Relaxed crystal structures

Cu4SiO6 (C222), relaxed in r2SCAN+U:
{"group": "C222", "cell": {"a": 4.113, "b": 14.176, "c": 4.131}, "sites": [["Si", "2a", 0, 0, 0], ["Cu", "4g", 0, 0.3404, 0], ["Cu", "4h", 0, 0.1586, 0.5], ["O", "8l", 0.2249, 0.0694, 0.2241], ["O", "4k", 0.25, 0.25, 0.2526]]}
